Relaxed surfaces of Pt2NiGa (P4/mmm)

Miller indices refer to the conventional cell with roughly a = 3.9 Å, c = 3.6 Å. A slab's termination, or an adsorbate's site, needn't be the most stable one. Unless it was free, the lattice is the bulk crystal's, which may come from another functional.

A (111) slab (4 Ga, 4 Ni and 8 Pt atoms, net moment 2.7 μB), relaxed in RPBE:
16
Lattice="5.4135 0 0 2.5334 4.7842 0 0 0 20.9084" pbc="T T F"
Ga 1.235 0.743 6.977
Ni 5.175 3.115 7.075
Pt 3.906 0.716 7.246
Pt 2.461 3.117 7.246
Pt 5.644 1.771 9.276
Pt 4.206 4.16 9.276
Ga 6.891 4.149 9.438
Ni 2.911 1.752 9.465
Ni 0.316 0.19 11.443
Ga 4.283 2.578 11.471
Pt 2.996 0.172 11.632
Pt 1.554 2.567 11.632
Pt 4.735 1.227 13.663
Pt 3.3 3.61 13.663
Ni 5.999 3.611 13.833
Ga 1.992 1.199 13.931

A (111) slab with H added as an adsorbate (4 Ga, 1 H, 4 Ni and 8 Pt atoms, net moment 2 μB), relaxed in RPBE with the first 8 atoms held:
17
Lattice="5.4135 0 0 2.5334 4.7842 0 0 0 20.9084" pbc="T T F"
Ga 1.235 0.743 5.727
Ni 5.175 3.115 5.825
Pt 3.906 0.716 5.996
Pt 2.461 3.117 5.996
Pt 5.644 1.771 8.026
Pt 4.206 4.16 8.026
Ni 2.911 1.752 8.215
Ga 6.891 4.149 8.188
Ni 0.312 0.191 10.218
Ga 4.286 2.574 10.256
Pt 2.998 0.171 10.369
Pt 1.564 2.571 10.366
Pt 4.659 1.167 12.479
Pt 3.223 3.579 12.481
Ga 1.916 1.156 12.641
Ni 5.945 3.567 12.585
H 4.581 2.752 13.417

A (111) slab with H added as an adsorbate (4 Ga, 1 H, 4 Ni and 8 Pt atoms, net moment 1.6 μB), relaxed in RPBE with the first 8 atoms held:
17
Lattice="5.4135 0 0 2.5334 4.7842 0 0 0 20.9084" pbc="T T F"
Ga 1.235 0.743 5.727
Ni 5.175 3.115 5.825
Pt 3.906 0.716 5.996
Pt 2.461 3.117 5.996
Pt 5.644 1.771 8.026
Pt 4.206 4.16 8.026
Ni 2.911 1.752 8.215
Ga 6.891 4.149 8.188
Ni 0.327 0.197 10.196
Ga 4.273 2.573 10.202
Pt 3.013 0.182 10.398
Pt 1.572 2.578 10.397
Pt 4.991 1.411 12.463
Pt 3.583 3.754 12.464
Ni 6.237 3.753 12.63
Ga 2.289 1.379 12.699
H 7.602 4.577 13.306
